Relaxed surfaces of BaCuAl4Si2 (R-3m)

Miller indices refer to the conventional cell with roughly a = 4.2 Å, c = 33.5 Å. A slab's termination, or an adsorbate's site, needn't be the most stable one. Unless it was free, the lattice is the bulk crystal's, which may come from another functional.

A (0001) slab (8 Al, 2 Ba, 2 Cu and 4 Si atoms), relaxed in r2SCAN:
16
Lattice="4.1498 0 0 0 7.1876 0 0 0 26.9897" pbc="T T F"
Ba 0 7.163 8.229
Si 0 2.43 10.141
Si 2.075 5.958 10.18
Al 2.075 1.217 10.983
Al 0 4.778 10.999
Al 0 2.391 12.674
Al 2.075 5.993 12.723
Cu 2.075 1.198 13.495
Cu 0 4.792 13.495
Al 0 0.005 14.316
Al 2.075 3.591 14.266
Al 2.075 1.179 16.007
Al 0 4.805 15.991
Si 2.075 3.626 16.81
Si 0 7.154 16.848
Ba 0 2.42 18.761

A (0001) slab with Ba beyond the crystal's formula (4 Al, 2 Ba, 1 Cu and 2 Si atoms), relaxed in r2SCAN:
9
Lattice="4.1498 0 0 -2.0749 3.5938 0 0 0 26.9897" pbc="T T F"
Ba 0 0 8.104
Si 0 2.396 10.193
Al 2.075 1.198 11.013
Al 0 2.396 12.772
Cu 2.075 1.198 13.495
Al 0 0 14.218
Al 2.075 1.198 15.977
Si 0 0 16.797
Ba 0 2.396 18.885

A (0001) slab with Al2Ba2Si6 beyond the crystal's formula (10 Al, 4 Ba, 2 Cu and 10 Si atoms), relaxed in r2SCAN:
26
Lattice="4.1498 0 0 0 7.1876 0 0 0 33.1757" pbc="T T F"
Al 0 7.158 8.098
Si 2.075 3.613 8.306
Si 0 2.434 8.359
Si 2.075 5.959 8.48
Ba 0 4.761 11.034
Ba 2.075 1.213 11.066
Si 0 7.18 13.247
Si 2.075 3.587 13.277
Al 0 2.384 14.091
Al 2.075 5.988 14.088
Al 0 0.001 15.81
Al 2.075 3.595 15.821
Cu 0 2.391 16.59
Cu 2.075 5.994 16.586
Al 2.075 1.197 17.366
Al 0 4.79 17.355
Al 0 2.398 19.088
Al 2.075 6.002 19.085
Si 2.075 1.206 19.928
Si 0 4.799 19.898
Ba 2.075 3.625 22.142
Ba 0 7.172 22.109
Si 0 2.426 24.696
Si 2.075 5.952 24.817
Si 0 4.772 24.87
Al 2.075 1.227 25.078

A (0001) slab with BaSi4 beyond the crystal's formula (4 Al, 2 Ba, 1 Cu and 6 Si atoms), relaxed in r2SCAN:
13
Lattice="4.1498 0 0 -2.0749 3.5938 0 0 0 33.1757" pbc="T T F"
Si 0 2.396 8.249
Si 0 0 8.474
Ba 2.075 1.198 11.035
Si 0 0 13.267
Al 0 2.396 14.084
Al 0 0 15.812
Cu 0 2.396 16.588
Al 2.075 1.198 17.363
Al 0 2.396 19.092
Si 2.075 1.198 19.909
Ba 0 0 22.141
Si 2.075 1.198 24.702
Si 0 2.396 24.926
